Relaxed point defects in KTl4In5Se10 (I4/mcm)

Each is one defect in a periodic cell, named by the atoms that it adds and removes. Nearby atoms may have rearranged, and its site needn't be the most stable one. Unless it was free, the lattice is the bulk crystal's, which may come from another functional.

Se in place of one In atom (In19K4Se41Tl16, charge +1), relaxed in r2SCAN+rVV10:
80
Lattice="-8.0532 -8.0532 0 8.0532 -8.0532 0 -4.0266 -4.0266 17.1851" pbc="T T T"
Se -1.358 -13.45 0.043
Se 1.399 -10.682 0.016
Se 5.428 -9.45 0.014
Se 2.633 -6.659 0.016
Se 1.401 -2.633 0.003
Tl -4.082 -12.1 1.7
Se 0.018 -12.08 1.726
Tl -8.056 -8.118 1.699
In -4.024 -8.061 1.699
In 4.027 -8.06 1.739
Tl 0.002 -8.01 1.696
Tl -3.97 -4.042 1.702
In 0.002 -4.038 1.718
Se -2.623 -14.709 3.443
Se 1.364 -13.468 3.405
Se -1.369 -10.714 3.398
Se -5.424 -9.454 3.422
Se 2.622 -9.462 3.443
Se -2.627 -6.662 3.42
Se 1.401 -5.433 3.437
Se -1.397 -2.632 3.431
Tl -4.069 -12.11 5.121
Tl -8.088 -8.101 5.128
In -4.029 -8.055 5.15
Tl 0.038 -8.018 5.121
Tl -3.972 -3.994 5.126
In -0.001 -12.084 5.203
In 4.025 -8.057 5.158
In 0.004 -4.028 5.162
Se -2.626 -9.457 6.846
Se -5.428 -6.65 6.845
Se -1.403 -13.483 6.879
Se -6.652 -10.682 6.866
Se 1.4 -10.685 6.878
Se 5.424 -9.456 6.871
Se 2.629 -6.655 6.87
Se -1.398 -5.427 6.865
In -4.026 -16.106 8.596
K -4.027 -12.072 8.597
In -0.001 -12.083 8.612
K -8.045 -8.055 8.6
In -4.025 -8.051 8.58
K -0.008 -8.053 8.594
K -4.027 -4.037 8.6
In 0.001 -4.028 8.594
Se -2.624 -14.703 10.31
Se -6.654 -13.481 10.311
Se 1.396 -13.479 10.33
Se -9.452 -10.681 10.312
Se -1.399 -10.681 10.327
Se 2.626 -9.458 10.308
Se -5.426 -9.449 10.302
Se -2.628 -6.652 10.303
In -4.027 -16.109 12.012
In -8.051 -12.079 12.018
In -0.001 -12.078 12.044
In -4.027 -8.052 12.013
Tl -0.004 -16.105 12.059
Tl -4.024 -12.075 12.054
Tl 4.014 -12.079 12.061
Tl -0.005 -8.062 12.05
Se -5.424 -14.71 13.749
Se -6.652 -10.68 13.748
Se -2.627 -9.447 13.748
Se -5.424 -6.654 13.747
Se -1.395 -5.429 13.747
Se -2.626 -17.504 13.75
Se -1.406 -13.483 13.775
Se 1.4 -10.674 13.778
In -4.013 -16.093 15.435
Tl -4.056 -12.047 15.446
Tl -0.032 -8.018 15.45
Tl -3.989 -4.063 15.448
In -8.047 -12.083 15.464
In 0 -12.083 15.476
Tl -8.018 -8.07 15.454
In -4.027 -8.051 15.459
Se -6.644 -13.488 17.177
Se -9.454 -10.681 17.177
Se -5.425 -9.456 17.182

K in place of one Se atom (In20K5Se39Tl16, charge +1), relaxed in r2SCAN+rVV10:
80
Lattice="-8.0532 -8.0532 0 8.0532 -8.0532 0 -4.0266 -4.0266 17.1851" pbc="T T T"
Se -1.716 -13.803 0.001
Se -2.635 -9.461 0.001
Se 1.448 -2.589 0.005
In -0.114 -12.185 1.447
Tl -0.014 -16.107 1.704
Tl -4.039 -12.109 1.703
In -4.08 -8.103 1.711
In 4.167 -7.914 1.743
In 0.069 -3.969 1.73
Tl -0.175 -7.877 1.802
Tl -3.832 -4.199 1.8
Se 1.358 -13.463 3.265
Se -1.401 -10.727 3.267
Se -5.442 -9.475 3.45
Se 2.676 -9.412 3.359
Se -2.647 -6.675 3.399
Se 1.38 -5.451 3.435
Se -1.415 -2.651 3.428
Se -2.588 -14.673 3.543
In -0.025 -12.101 5.026
Tl -4.023 -12.062 5.095
Tl -8.014 -8.051 5.09
Tl 3.961 -12.029 5.157
In -4.036 -8.072 5.162
Tl 0.06 -8.126 5.15
In 4.021 -8.07 5.185
In -0.029 -4.058 5.169
Se -1.4 -13.486 6.792
Se 1.366 -10.715 6.789
Se -6.677 -10.699 6.861
Se -2.625 -9.459 6.855
Se 5.392 -9.479 6.904
Se -5.425 -6.654 6.852
Se 2.611 -6.692 6.899
Se -1.415 -5.447 6.884
In -0.024 -12.108 8.535
K -0.018 -16.114 8.556
K -4.036 -12.101 8.553
K 4.007 -12.092 8.629
In -4.035 -8.066 8.586
K -0.009 -8.076 8.622
In 4 -8.084 8.646
In -0.012 -4.037 8.596
Se -6.654 -13.484 10.325
Se 1.367 -13.5 10.281
Se -9.453 -10.676 10.328
Se -1.42 -10.711 10.273
Se -5.446 -9.47 10.298
Se -2.644 -6.672 10.317
Se -2.664 -14.741 10.391
Se 2.62 -9.458 10.39
Tl -0.089 -16.052 12.032
In -8.067 -12.095 12.016
Tl -3.978 -12.145 12.021
In -0.005 -12.078 11.991
In -4.054 -8.082 12.009
Tl -0.011 -8.021 12.08
Tl -4 -4.016 12.092
In -4.057 -16.128 12.157
Se 1.441 -10.635 13.637
Se -2.645 -9.471 13.747
Se -1.416 -5.441 13.734
Se -1.352 -13.425 13.814
Se -6.667 -10.704 13.776
Se -5.432 -6.671 13.752
Se -2.668 -17.491 13.912
Se -5.422 -14.741 13.913
Tl -4.199 -11.894 15.38
In 0.143 -11.932 15.431
Tl -7.835 -8.217 15.371
In -8.095 -12.129 15.468
Tl 4.022 -12.072 15.478
Tl 0.011 -8.061 15.472
In -3.948 -7.985 15.452
In -4.136 -16.207 15.735
K -1.906 -14.01 17.163
Se 1.349 -13.506 17.177
Se -9.454 -10.687 17.179
Se -1.433 -10.737 17.182
Se -5.373 -9.407 17.178

K in place of one Se atom (In20K5Se39Tl16, charge +3), relaxed in r2SCAN+rVV10:
80
Lattice="-8.0532 -8.0532 0 8.0532 -8.0532 0 -4.0266 -4.0266 17.1851" pbc="T T T"
Se 5.318 -9.545 0
Se 1.376 -2.66 0.006
Tl -4.263 -12.025 1.722
Tl -7.979 -8.283 1.712
In -4.03 -8.061 1.701
In 4.047 -8.031 1.709
In -0.028 -4.061 1.74
Tl -0.139 -7.893 1.826
Tl -3.858 -4.172 1.828
In -0.808 -12.884 2.259
Se -2.608 -14.686 3.406
Se 1.4 -13.462 3.428
Se -1.386 -10.677 3.426
Se -5.406 -9.439 3.445
Se 2.659 -9.428 3.422
Se -2.614 -6.649 3.408
Se 1.392 -5.444 3.425
Se -1.408 -2.635 3.424
Tl -3.934 -11.987 5.134
Tl -7.942 -7.968 5.127
In 0.136 -11.941 5.205
In 4.009 -8.083 5.205
In -3.999 -8.039 5.179
Tl 0.064 -7.991 5.211
Tl -3.951 -3.974 5.211
In 0.038 -3.992 5.168
Se -1.325 -13.408 6.819
Se -6.621 -10.65 6.859
Se 1.487 -10.595 6.935
Se -2.585 -9.422 6.873
Se 5.467 -9.428 6.865
Se -5.385 -6.617 6.866
Se 2.665 -6.617 6.862
Se -1.367 -5.399 6.864
K -4.001 -12.039 8.548
K -8.009 -8.028 8.543
In -3.992 -16.078 8.592
In -8.017 -12.047 8.586
In 0.032 -12.049 8.588
In -3.992 -8.022 8.597
K 0.032 -8.012 8.635
K -3.987 -4.002 8.638
Se -2.54 -14.62 10.245
Se -6.611 -13.442 10.314
Se 1.435 -13.449 10.321
Se -9.411 -10.634 10.312
Se -1.368 -10.637 10.314
Se -5.399 -9.421 10.324
Se -2.593 -6.618 10.317
Se 2.703 -9.376 10.366
In -3.892 -15.958 11.979
Tl 0.062 -16.039 11.971
In -8.029 -12.055 12
In -0.029 -12.1 11.972
Tl -3.973 -12 11.972
In -3.986 -8.011 12.011
Tl 0.082 -7.947 12.051
Tl -3.919 -3.925 12.054
Se -1.382 -5.404 13.736
Se -2.626 -17.478 13.76
Se -5.411 -14.69 13.758
Se -1.368 -13.442 13.767
Se -6.638 -10.672 13.77
Se 1.421 -10.662 13.767
Se -2.631 -9.456 13.758
Se -5.425 -6.651 13.758
In -4.853 -16.916 14.902
Tl -7.847 -8.194 15.342
Tl -4.169 -11.887 15.361
In -4.048 -8.073 15.446
In -8.051 -12.086 15.48
In 0.034 -12.048 15.476
Tl -0.225 -7.971 15.474
Tl -3.941 -4.251 15.47
K -2.516 -14.615 17.08
Se -5.636 -17.737 17.177
Se -6.651 -13.508 17.183
Se -1.488 -10.786 17.182
Se -9.474 -10.682 17.181
Se -5.449 -9.474 17.18

K in place of one Se atom (In20K5Se39Tl16, charge -1), relaxed in r2SCAN+rVV10:
80
Lattice="-8.0532 -8.0532 0 8.0532 -8.0532 0 -4.0266 -4.0266 17.1851" pbc="T T T"
Se -2.6 -9.42 0.001
Se 5.456 -9.38 0.001
Se 2.698 -6.596 0.002
Se -1.334 -5.356 0.002
Se 1.489 -2.557 0.002
In 0.312 -11.864 1.647
Tl -0.02 -15.844 1.696
Tl -3.737 -12.097 1.688
In -4.084 -8.103 1.718
In 0.113 -3.922 1.717
Tl -0.163 -7.878 1.819
In 4.222 -7.844 1.758
Tl -3.917 -4.179 1.805
Se 2.709 -9.373 3.344
Se -2.66 -6.675 3.412
Se 1.379 -5.457 3.41
Se -1.427 -2.657 3.405
Se -5.437 -9.483 3.45
Se -2.548 -14.635 3.584
Se 1.42 -13.631 3.603
Se -1.483 -10.692 3.554
In -0.084 -12.189 5.13
Tl -4.041 -12.015 5.073
Tl -8.003 -8.101 5.088
In -0.073 -4.103 5.13
Tl 3.849 -12.076 5.162
Tl 0.007 -8.264 5.155
In -4.048 -8.078 5.177
In 4.031 -8.055 5.188
Se -6.706 -10.741 6.826
Se -1.466 -13.553 6.896
Se 1.333 -10.753 6.856
Se -2.661 -9.474 6.898
Se 5.371 -9.509 6.892
Se -5.437 -6.7 6.908
Se 2.575 -6.712 6.885
Se -1.457 -5.485 6.853
K -4.085 -12.121 8.539
In -0.065 -12.152 8.585
K -8.085 -8.109 8.556
In -4.067 -8.107 8.633
K -0.051 -8.092 8.632
In 3.964 -8.116 8.602
K -4.067 -4.083 8.636
In -0.049 -4.072 8.551
Se -2.694 -14.764 10.33
Se -6.695 -13.498 10.275
Se 1.345 -13.533 10.302
Se -9.465 -10.719 10.288
Se -1.455 -10.737 10.292
Se -5.483 -9.511 10.331
Se 2.561 -9.516 10.289
Se -2.687 -6.704 10.354
Tl -0.216 -16.11 12.036
Tl -4.031 -12.248 12.01
In -8.072 -12.114 12.006
In 0 -12.077 11.997
In -4.133 -16.183 12.053
In -4.105 -8.118 12.052
Tl -0.054 -8.015 12.101
Tl -3.966 -4.035 12.1
Se -2.638 -17.613 13.603
Se -5.557 -14.685 13.602
Se 1.47 -10.603 13.6
Se -1.423 -5.451 13.732
Se -1.32 -13.391 13.844
Se -6.686 -10.703 13.768
Se -2.654 -9.482 13.766
Se -5.446 -6.679 13.788
Tl -4.212 -11.957 15.35
In 0.199 -11.868 15.43
Tl -7.881 -8.184 15.377
In -3.775 -15.835 15.535
In -8.108 -12.134 15.462
Tl 4.015 -11.823 15.494
Tl 0.273 -8.062 15.491
In -3.91 -7.959 15.473
Se -5.435 -17.529 17.182
K -1.803 -13.834 17.182
Se -9.427 -10.658 17.179

K in place of one Se atom (In20K5Se39Tl16, charge -3), relaxed in r2SCAN+rVV10:
80
Lattice="-8.0532 -8.0532 0 8.0532 -8.0532 0 -4.0266 -4.0266 17.1851" pbc="T T T"
Se -1.435 -13.478 0.016
K 2.253 -9.806 -0.001
Se -2.616 -9.43 0
Se 2.696 -6.591 0.004
Se -1.352 -5.387 0.01
In 0.296 -11.862 1.642
Tl -0.025 -15.895 1.656
Tl -3.777 -12.093 1.683
In -4.127 -8.134 1.725
Tl -0.196 -8.029 1.729
Tl -4.005 -4.178 1.721
In 0.086 -3.963 1.717
In 4.244 -7.817 1.754
Se 2.73 -9.353 3.34
Se -2.661 -6.7 3.392
Se 1.376 -5.45 3.429
Se -1.411 -2.645 3.401
Se -5.463 -9.501 3.495
Se -2.529 -14.64 3.6
Se 1.377 -13.653 3.583
Se -1.508 -10.711 3.559
Tl 3.874 -12.107 5.016
Tl -0.053 -8.214 5.033
In -0.095 -12.2 5.13
Tl -4.071 -12.026 5.054
Tl -8.021 -8.118 5.08
In -0.06 -4.077 5.136
In -4.048 -8.069 5.176
In 4.03 -8.047 5.197
Se 1.343 -10.75 6.824
Se -1.458 -5.482 6.836
Se -1.461 -13.547 6.926
Se -6.702 -10.741 6.863
Se -2.66 -9.47 6.901
Se 5.385 -9.491 6.903
Se -5.444 -6.685 6.899
Se 2.595 -6.693 6.906
K -4.067 -12.108 8.598
In -0.033 -12.128 8.575
K 3.987 -12.109 8.567
K -8.084 -8.098 8.596
In -4.08 -8.098 8.618
K -0.029 -8.101 8.589
In 4.005 -8.078 8.62
In -0.054 -4.093 8.56
Se -6.693 -13.518 10.278
Se 1.373 -13.518 10.289
Se -9.471 -10.724 10.288
Se -1.422 -10.724 10.29
Se -5.473 -9.486 10.35
Se 2.586 -9.497 10.282
Se -2.679 -6.685 10.307
Se -2.672 -14.744 10.364
In -8.055 -12.108 12.007
In 0.027 -12.076 11.992
In -4.074 -8.069 12.047
In -4.107 -16.18 12.066
Tl -0.125 -16.157 12.134
Tl -4.033 -12.195 12.142
Tl -0.034 -7.999 12.133
Tl -3.947 -4.026 12.084
Se -2.653 -17.633 13.634
Se -5.564 -14.713 13.615
Se 1.492 -10.596 13.59
Se -1.42 -5.445 13.726
Se -1.298 -13.364 13.843
Se -6.673 -10.691 13.764
Se -2.646 -9.459 13.751
Se -5.436 -6.658 13.791
Tl -4.182 -12.043 15.413
In 0.209 -11.829 15.43
Tl -7.994 -8.176 15.43
In -8.102 -12.116 15.456
Tl 4.02 -11.877 15.499
In -3.954 -7.996 15.473
Tl 0.237 -8.048 15.521
In -3.778 -15.847 15.559
Se 1.448 -13.371 17.172
Se -9.431 -10.653 17.183
Se -2.563 -6.618 17.18

K in place of one Se atom (In20K5Se39Tl16, charge +2, atomic moments summing to 0.6 μB), relaxed in r2SCAN+rVV10:
80
Lattice="-8.0532 -8.0532 0 8.0532 -8.0532 0 -4.0266 -4.0266 17.1851" pbc="T T T"
Se 5.348 -9.513 0
Se 2.573 -6.734 0.003
Se 1.391 -2.651 0.006
Tl -4.202 -12.055 1.719
Tl -8.013 -8.231 1.703
In -4.045 -8.073 1.701
In 4.061 -8.024 1.724
In -0.013 -4.052 1.735
Tl -0.14 -7.91 1.834
Tl -3.871 -4.177 1.821
In -0.792 -12.92 2.354
Se 2.636 -9.464 3.376
Se -5.416 -9.444 3.449
Se -2.625 -6.65 3.399
Se 1.394 -5.446 3.426
Se -1.41 -2.638 3.418
Se -2.635 -14.718 3.488
Se 1.476 -13.443 3.514
Se -1.352 -10.642 3.486
Tl 0.103 -16.001 5.121
Tl -3.904 -11.99 5.123
In 0.171 -11.913 5.233
In 3.974 -8.118 5.206
In -4.008 -8.04 5.174
Tl 0.061 -8.001 5.22
Tl -3.963 -3.984 5.217
In 0.033 -3.995 5.161
Se -1.315 -13.398 6.814
Se -6.624 -10.649 6.848
Se 5.452 -9.452 6.884
Se -2.592 -9.413 6.88
Se -5.381 -6.622 6.877
Se 2.629 -6.633 6.873
Se -1.373 -5.404 6.857
Se 1.498 -10.58 6.984
K -4.016 -12.041 8.531
K -8.012 -8.031 8.536
In -4.005 -16.083 8.578
In 0.021 -12.05 8.604
In -8.022 -12.045 8.573
In -3.995 -8.023 8.608
K 0.016 -8.011 8.649
K -3.99 -4.012 8.647
Se -2.532 -14.603 10.193
Se 1.416 -13.472 10.31
Se -6.623 -13.429 10.307
Se -1.407 -10.65 10.299
Se -9.41 -10.637 10.297
Se -5.404 -9.426 10.326
Se -2.599 -6.617 10.326
Se 2.707 -9.372 10.369
In -3.86 -15.934 11.944
Tl 0.06 -16.04 11.97
In -0.067 -12.124 11.974
In -8.04 -12.049 12.004
Tl -3.982 -12.015 11.962
In -3.989 -8.018 12.017
Tl 4.123 -11.953 12.061
Tl 0.105 -7.946 12.056
Se -2.568 -17.45 13.685
Se -5.391 -14.64 13.668
Se 1.383 -10.683 13.693
Se -1.39 -5.409 13.729
Se -1.393 -13.474 13.812
Se -6.643 -10.669 13.776
Se -2.63 -9.465 13.757
Se -5.424 -6.656 13.762
In -4.855 -16.919 14.811
Tl -4.167 -11.911 15.356
Tl -7.861 -8.196 15.356
In -8.06 -12.097 15.474
In 0.043 -12.04 15.467
In -4.029 -8.067 15.451
Tl -0.168 -8.006 15.473
Tl -3.978 -4.196 15.482
K -2.606 -14.702 17.107
Se -5.53 -17.604 17.179
Se -6.66 -13.512 17.182
Se -9.484 -10.693 17.176
Se -5.431 -9.471 17.179

K in place of one Se atom (In20K5Se39Tl16, charge -2, atomic moments summing to 0.4 μB), relaxed in r2SCAN+rVV10:
80
Lattice="-8.0532 -8.0532 0 8.0532 -8.0532 0 -4.0266 -4.0266 17.1851" pbc="T T T"
Se -1.429 -13.494 0.008
Se 2.703 -6.585 0.003
Se -1.334 -5.354 0.003
In 0.304 -11.87 1.647
Tl -0.014 -15.873 1.685
Tl -3.751 -12.083 1.685
In -4.078 -8.098 1.719
In 0.11 -3.926 1.716
Tl -0.158 -7.924 1.774
In 4.236 -7.822 1.756
Tl -3.947 -4.154 1.773
Se 2.724 -9.36 3.342
Se -2.646 -6.677 3.408
Se 1.386 -5.445 3.413
Se -1.412 -2.643 3.403
Se -5.433 -9.479 3.454
Se -2.537 -14.64 3.598
Se 1.397 -13.644 3.599
Se -1.49 -10.704 3.559
In -0.093 -12.201 5.136
Tl 3.853 -12.101 5.089
Tl -4.053 -12.024 5.063
Tl -0.022 -8.254 5.096
Tl -8.013 -8.11 5.091
In -0.065 -4.094 5.131
In -4.04 -8.071 5.173
In 4.033 -8.055 5.196
Se 1.334 -10.758 6.846
Se -6.703 -10.745 6.843
Se -1.456 -5.485 6.842
Se -1.47 -13.558 6.913
Se -2.663 -9.477 6.897
Se 5.379 -9.508 6.898
Se -5.438 -6.699 6.902
Se 2.58 -6.703 6.89
K -4.078 -12.125 8.564
In -0.056 -12.146 8.583
K -8.092 -8.104 8.58
In -4.078 -8.113 8.624
K -0.046 -8.102 8.613
In 3.972 -8.107 8.604
K -4.071 -4.074 8.607
In -0.055 -4.083 8.553
Se -2.698 -14.766 10.342
Se -6.699 -13.508 10.274
Se 1.349 -13.532 10.299
Se -9.473 -10.724 10.283
Se -1.451 -10.74 10.292
Se -5.487 -9.507 10.335
Se 2.562 -9.516 10.279
Se -2.691 -6.704 10.333
In -8.066 -12.106 12.003
In 0.002 -12.082 11.997
In -4.103 -8.106 12.046
In -4.132 -16.193 12.055
Tl -0.192 -16.143 12.096
Tl -4.049 -12.242 12.074
Tl -0.05 -8.011 12.114
Tl -3.968 -4.045 12.099
Se -2.654 -17.631 13.612
Se -5.565 -14.706 13.606
Se 1.478 -10.601 13.587
Se -1.414 -5.439 13.733
Se -6.678 -10.693 13.76
Se -2.646 -9.468 13.756
Se -5.44 -6.667 13.788
Se -1.315 -13.378 13.852
Tl -4.181 -11.973 15.385
In 0.208 -11.842 15.431
Tl -7.928 -8.169 15.419
In -3.782 -15.849 15.545
In -8.095 -12.115 15.458
Tl 4.022 -11.85 15.507
In -3.919 -7.965 15.468
Tl 0.263 -8.046 15.505
K -1.796 -13.832 17.18
Se -6.623 -13.442 17.181
Se 1.44 -13.381 17.181
Se -9.426 -10.655 17.183
Se -2.538 -6.591 17.179

Tl in place of one Se atom (In20K4Se39Tl17, charge +3), loosely relaxed in r2SCAN+rVV10:
80
Lattice="-8.0532 -8.0532 0 8.0532 -8.0532 0 -4.0266 -4.0266 17.1851" pbc="T T T"
Se -2.659 -9.535 -0.001
Se 1.319 -2.72 0.005
Tl -4.302 -12.032 1.745
Tl -7.99 -8.314 1.726
In -4.058 -8.109 1.699
In 4.116 -7.96 1.747
In -0.095 -4.129 1.735
Tl -0.184 -8.038 1.805
Tl -3.987 -4.253 1.809
In -0.718 -12.782 2.19
Se -2.555 -14.637 3.433
Se 2.687 -9.405 3.395
Se -2.633 -6.671 3.377
Se 1.37 -5.469 3.417
Se -1.429 -2.656 3.414
Se 1.398 -13.471 3.453
Se -1.4 -10.672 3.462
Se -5.427 -9.457 3.465
Tl -7.947 -7.974 5.143
Tl -3.944 -11.989 5.151
In 0.127 -11.951 5.225
In 4.035 -8.056 5.19
In -3.999 -8.036 5.179
Tl 0.085 -7.969 5.2
In 0.04 -3.989 5.157
Tl -3.93 -3.945 5.196
Se -1.329 -13.411 6.844
Se 2.666 -6.614 6.849
Se -6.625 -10.655 6.86
Se 1.485 -10.599 6.942
Se -2.589 -9.422 6.875
Se 5.471 -9.428 6.852
Se -5.388 -6.619 6.866
Se -1.371 -5.401 6.851
In -3.991 -16.078 8.577
In -8.028 -12.052 8.582
K -4.01 -12.038 8.562
In 0.033 -12.045 8.604
K -8.009 -8.034 8.557
In -4.002 -8.029 8.6
K 0.024 -8.008 8.624
K -3.986 -4.01 8.625
Se -2.544 -14.62 10.235
Se -6.618 -13.44 10.312
Se 1.441 -13.441 10.337
Se -9.413 -10.634 10.311
Se -1.369 -10.628 10.323
Se -5.404 -9.42 10.335
Se 2.693 -9.382 10.339
Se -2.6 -6.62 10.315
In -3.909 -15.966 11.952
Tl 0.075 -15.993 11.988
In -8.032 -12.052 12
Tl -3.95 -11.976 11.984
In 0.012 -12.048 11.988
In -3.988 -8.003 12.022
Tl 0.063 -7.941 12.037
Tl -3.919 -3.926 12.038
Se -2.626 -17.478 13.725
Se -5.422 -14.68 13.719
Se 1.488 -10.592 13.735
Se -1.4 -5.421 13.719
Se -1.334 -13.4 13.792
Se -6.651 -10.695 13.798
Se -2.655 -9.479 13.762
Se -5.449 -6.67 13.768
In -4.732 -16.782 14.997
Tl -4.22 -12.039 15.387
In 0.118 -11.956 15.433
Tl -7.978 -8.291 15.36
In -4.116 -8.142 15.449
In -8.073 -12.132 15.481
Tl -0.259 -7.984 15.455
Tl -3.953 -4.279 15.453
Tl -1.969 -14.124 17.098
Se -5.62 -17.714 17.177
Se 1.255 -13.553 17.179
Se -1.475 -10.82 17.181
Se -9.509 -10.739 17.179
Se -5.507 -9.54 17.179

Tl in place of one Se atom (In20K4Se39Tl17, charge -1), relaxed in r2SCAN+rVV10:
80
Lattice="-8.0532 -8.0532 0 8.0532 -8.0532 0 -4.0266 -4.0266 17.1851" pbc="T T T"
Tl 1.857 -10.009 0.011
Se -2.587 -9.424 -0.001
Se 5.404 -9.417 0
Se 1.44 -2.561 0.002
Tl -0.08 -15.923 1.688
Tl -3.791 -12.111 1.687
In 0.276 -11.934 1.666
In -4.067 -8.098 1.709
In 4.044 -7.961 1.725
In 0.051 -3.935 1.711
Tl -0.084 -7.854 1.772
Tl -4.036 -4.128 1.779
Se -5.436 -9.477 3.439
Se 2.643 -9.405 3.434
Se -2.657 -6.659 3.4
Se 1.371 -5.435 3.402
Se -1.447 -2.657 3.424
Se -2.614 -14.698 3.496
Se 1.414 -13.608 3.55
Se -1.426 -10.704 3.502
In -0.041 -12.16 5.134
Tl -4.001 -12.031 5.059
Tl -0.014 -8.213 5.144
Tl -8.043 -8.094 5.084
In -0.059 -4.083 5.14
Tl 3.925 -12.094 5.158
In -4.045 -8.064 5.153
In 4.018 -8.057 5.195
Se -6.69 -10.722 6.831
Se -1.441 -13.528 6.878
Se 1.364 -10.729 6.853
Se -2.654 -9.458 6.875
Se 5.395 -9.489 6.899
Se -5.426 -6.683 6.886
Se 2.593 -6.681 6.901
Se -1.435 -5.466 6.873
K -4.058 -12.103 8.551
In -0.046 -12.117 8.576
K -8.071 -8.08 8.555
In -4.046 -8.078 8.614
K -0.024 -8.076 8.627
In 3.986 -8.09 8.605
K -4.053 -4.058 8.625
In -0.026 -4.046 8.566
Se -2.663 -14.745 10.324
Se -6.685 -13.482 10.299
Se 1.364 -13.506 10.287
Se -9.464 -10.698 10.289
Se -1.436 -10.698 10.276
Se -5.466 -9.486 10.308
Se 2.588 -9.497 10.305
Se -2.663 -6.69 10.346
In -4.068 -16.176 12.045
Tl -0.12 -16.117 12.027
Tl -4.066 -12.227 12.03
In -8.081 -12.085 12.018
In -0.017 -12.072 11.984
In -4.089 -8.101 12.037
Tl 0.008 -8.01 12.12
Tl -4.022 -4.044 12.091
Se -2.611 -17.622 13.631
Se -5.457 -14.722 13.674
Se -1.384 -13.428 13.746
Se 1.408 -10.668 13.685
Se -1.41 -5.446 13.738
Se -6.681 -10.687 13.764
Se -2.656 -9.457 13.771
Se -5.466 -6.677 13.761
Tl -4.087 -11.893 15.4
Tl -8.03 -8.133 15.398
In -3.75 -15.945 15.515
In -8.078 -12.126 15.461
In 0.023 -11.994 15.456
Tl 3.959 -11.913 15.494
Tl 0.249 -8.08 15.489
In -3.967 -7.96 15.47
Se -5.4 -17.497 17.183
Se -9.446 -10.681 17.173
Se -1.322 -10.517 17.178
Se -5.417 -9.381 17.178

Tl in place of one Se atom (In20K4Se39Tl17, charge -3), relaxed in r2SCAN+rVV10:
80
Lattice="-8.0532 -8.0532 0 8.0532 -8.0532 0 -4.0266 -4.0266 17.1851" pbc="T T T"
Se -1.419 -13.468 0.002
Tl 1.877 -10.151 0.006
Se 5.545 -9.355 0.001
Se -1.391 -5.409 -0.001
In 0.205 -11.898 1.64
Tl -0.09 -15.957 1.686
Tl -3.855 -12.129 1.68
Tl 3.855 -12.07 1.72
In -4.089 -8.083 1.729
Tl -0.05 -8.098 1.667
In 4.04 -8.006 1.696
In 0.018 -4.003 1.71
Se 2.638 -9.4 3.43
Se 1.406 -5.397 3.443
Se -1.383 -2.602 3.426
Se -2.631 -14.711 3.477
Se 1.36 -13.606 3.543
Se -1.481 -10.714 3.539
Se -5.461 -9.485 3.463
Se -2.665 -6.713 3.461
Tl -0.083 -8.108 4.985
Tl -4.058 -4.143 4.968
Tl -4.015 -12.051 5.092
In -0.043 -12.139 5.142
Tl -8.034 -8.063 5.107
In 0.006 -3.998 5.143
In -4.064 -8.09 5.178
In 4.012 -8.059 5.189
Se 1.374 -10.709 6.836
Se -1.412 -5.42 6.827
Se -1.423 -13.509 6.912
Se -6.657 -10.676 6.892
Se -2.657 -9.469 6.908
Se 5.417 -9.458 6.894
Se -5.438 -6.672 6.903
Se 2.619 -6.654 6.901
K 4.004 -12.076 8.529
K -0.005 -8.073 8.542
In -4.026 -16.104 8.605
K -0.018 -16.107 8.637
K -4.03 -12.097 8.642
In -0.002 -12.084 8.577
In -4.052 -8.068 8.613
In -0.018 -4.052 8.564
Se -2.646 -14.726 10.338
Se -6.677 -13.495 10.278
Se 1.401 -13.48 10.286
Se -9.471 -10.707 10.269
Se -1.402 -10.683 10.286
Se 2.612 -9.475 10.277
Se -2.63 -6.647 10.283
Se -5.431 -9.448 10.353
In -4.056 -16.153 12.04
In -8.093 -12.114 12.001
In 0.001 -12.081 11.993
In -4.014 -8.02 12.035
Tl 0.01 -8.023 12.084
Tl -3.994 -4.008 12.067
Tl -4.121 -12.106 12.198
Tl -8.104 -8.148 12.191
Se -2.645 -17.608 13.644
Se -5.511 -14.739 13.634
Se -1.357 -13.444 13.748
Se -6.697 -10.717 13.707
Se 1.401 -10.671 13.702
Se -2.612 -9.414 13.738
Se -5.409 -6.626 13.749
Se -1.427 -5.451 13.727
Tl -4.037 -12.203 15.449
In -8.094 -12.098 15.448
Tl -0.079 -16.099 15.499
In -3.818 -15.919 15.549
In 0.033 -12.036 15.48
Tl 3.964 -11.939 15.498
Tl 0.157 -8.094 15.49
In -4.014 -8.033 15.468
Se -6.666 -13.455 17.183
Se -9.444 -10.659 17.18
Se -1.312 -10.535 17.173
Se -2.614 -6.635 17.178
